Relaxed point defects in LiBiO3 (R-3)

Each is one defect in a periodic cell, named by the atoms that it adds and removes. Nearby atoms may have rearranged, and its site needn't be the most stable one. Unless it was free, the lattice is the bulk crystal's, which may come from another functional.

One Bi vacancy (Bi11Li12O36, charge -5), loosely relaxed in r2SCAN:
59
Lattice="-2.7289 7.8777 -4.8222 -5.4578 6.3022 4.8222 5.4578 6.3022 4.8222" pbc="T T T"
Li -2.717 7.849 -2.15
O -0.968 7.993 -1.338
O -3.722 9.276 -1.31
O -0.928 11.117 -1.165
O -0.83 4.659 -1.134
O -3.734 12.332 -1.104
Bi -0.292 6.52 -0.156
Bi -2.769 10.589 -0.141
Bi 0.008 3.265 0.229
Bi -5.375 12.549 0.198
Bi -0.13 12.535 0.201
O 1.115 1.692 1.111
O -1.886 3.006 1.145
O 1.035 11.026 1.126
O -1.961 12.492 1.138
O -4.601 14.326 1.057
O 0.868 4.89 1.156
O 0.901 7.782 1.176
O -4.447 11.003 1.234
O -7.253 12.381 1.153
O 0.672 14.246 1.156
O -1.535 6.232 1.4
O -4.712 7.726 1.403
O -1.858 9.734 1.427
Li -2.705 4.81 1.882
Li -5.471 9.391 1.926
Li -0.031 9.389 1.859
Li -2.719 14.227 1.877
Li -0.053 6.06 2.755
Li -2.615 11.097 2.768
Li -5.39 15.756 2.83
Li 2.716 10.972 2.897
Li -0.057 15.811 2.884
O 1.96 12.605 3.508
O -3.478 6.138 3.645
O 1.929 6.179 3.611
O -0.842 8.13 3.635
O -3.817 9.449 3.62
O 1.678 9.397 3.635
O -1.053 14.146 3.638
O -3.472 15.634 3.591
O -0.895 17.481 3.633
O 4.579 8.084 3.684
O -0.679 11.123 3.729
O -3.76 12.779 3.663
O -3.863 18.827 3.662
Bi -2.731 7.898 4.514
Bi 2.723 7.858 4.618
Bi -2.741 17.313 4.619
Bi 0.339 12.844 4.664
Bi 0.002 9.596 4.996
Bi -2.726 14.067 4.977
O -1.86 9.318 5.946
O 1.035 7.995 5.959
O -1.652 12.613 5.975
O -1.987 15.819 5.966
O 0.852 11.167 6.055
Li -2.713 11.081 6.693
Li -0.021 12.722 7.552
